Relaxed crystal structures

NaScCl4 (Pbcn), relaxed in HSE06:
{"group": "Pbcn", "cell": {"a": 6.345, "b": 15.63, "c": 6.395}, "sites": [["Na", "4c", 0, 0.1802, 0.25], ["Sc", "4c", 0, 0.43, 0.25], ["Cl", "8d", 0.2198, 0.4508, 0.5725], ["Cl", "8d", 0.2294, 0.3231, 0.1053]]}

NaLuCl4 (Pbcn), relaxed in HSE06:
{"group": "Pbcn", "cell": {"a": 6.354, "b": 16.028, "c": 6.612}, "sites": [["Na", "4c", 0, 0.182, 0.25], ["Lu", "4c", 0, 0.428, 0.25], ["Cl", "8d", 0.2282, 0.4504, 0.5746], ["Cl", "8d", 0.2338, 0.3185, 0.0969]]}

CaTeO4 (Pbcn), relaxed in HSE06:
{"group": "Pbcn", "cell": {"a": 5.255, "b": 12.687, "c": 4.994}, "sites": [["Ca", "4c", 0, 0.1701, 0.25], ["Te", "4c", 0, 0.4285, 0.25], ["O", "8d", 0.1992, 0.456, 0.5717], ["O", "8d", 0.2176, 0.3281, 0.116]]}
